Relaxed surfaces of MgCr2S4 (Fd-3m)

Miller indices refer to the conventional cell with roughly a = 10.2 Å. A slab's termination, or an adsorbate's site, needn't be the most stable one. Unless it was free, the lattice is the bulk crystal's, which may come from another functional.

A (331) slab (20 Cr, 10 Mg and 40 S atoms, net moment 62 μB), relaxed in r2SCAN with the first 28 atoms held:
70
Lattice="7.1978 0 0 3.5989 15.6873 0 0 0 25.7045" pbc="T T F"
Cr 5.398 4.541 10.663
Cr 3.599 12.385 10.663
Cr 7.198 12.385 10.663
S 3.418 10.032 11.217
S 7.379 10.032 11.217
S 5.398 2.23 11.394
S 1.799 1.981 11.452
Mg 5.398 8.669 11.539
Cr 5.398 15.274 11.831
Mg 1.799 6.192 12.122
S 5.398 12.881 12.209
S 8.997 12.631 12.268
S 3.78 4.829 12.444
S 7.017 4.829 12.444
Cr 3.599 2.477 12.998
Cr 7.198 2.477 12.998
Cr 8.997 10.321 12.998
S 0.181 0.125 13.553
S 3.418 0.125 13.553
S 8.997 8.01 13.729
S 5.398 7.761 13.788
Mg 8.997 14.449 13.874
Cr 5.398 5.367 14.166
S 5.398 2.973 14.544
Mg 5.398 11.972 14.458
S 1.799 2.724 14.603
S 3.418 10.609 14.779
S 7.379 10.609 14.779
S 5.408 1.313 7.307
S 1.806 0.844 7.534
Cr 5.401 3.417 7.618
S 3.418 8.868 7.732
S 7.379 8.869 7.732
Mg 5.398 10.075 8.071
Cr 3.617 6.734 8.563
Cr 7.179 6.735 8.563
Cr 5.4 14.65 8.616
S 3.686 4.331 8.842
S 7.114 4.331 8.844
S 5.399 12.247 9.005
Mg 1.801 2.667 9.075
S 8.997 11.931 9.099
Cr 8.997 9.579 9.434
Mg 5.399 0.517 9.578
S 1.799 7.161 9.911
S 5.398 6.83 9.989
S 3.713 14.763 10.173
S 7.085 14.763 10.175
Cr 7.256 8.283 15.328
Cr 1.833 0.44 15.383
Cr 3.579 8.233 15.394
S 7.146 5.911 15.601
S 3.777 5.816 15.983
S 9.056 13.426 16.047
S 5.471 13.818 15.993
Mg 1.726 4.449 16.401
Cr 9.026 11.068 16.577
Mg 5.523 1.867 16.731
S 9.005 8.694 16.927
S 5.465 8.345 17.017
S 3.516 0.623 17.126
S 0.245 0.554 17.195
Cr 5.719 5.955 17.374
Cr 3.647 13.931 17.368
Cr 7.29 13.991 17.374
Mg 5.501 10.574 17.909
S 3.494 11.757 18.204
S 7.443 11.835 18.262
S 5.678 3.852 18.353
S 7.512 4.819 18.592
